Relaxed crystal structures

MgH (Fm-3m), relaxed in PBE:
{"group": "Fm-3m", "cell": {"a": 4.545}, "sites": [["Mg", "4a", 0, 0, 0], ["H", "4b", 0.5, 0.5, 0.5]]}

ZrH (Fm-3m), relaxed in r2SCAN:
{"group": "Fm-3m", "cell": {"a": 4.59}, "sites": [["Zr", "4a", 0, 0, 0], ["H", "4b", 0.5, 0.5, 0.5]]}

NbH (Fm-3m), relaxed in PBE:
{"group": "Fm-3m", "cell": {"a": 4.321}, "sites": [["Nb", "4a", 0, 0, 0], ["H", "4b", 0.5, 0.5, 0.5]]}
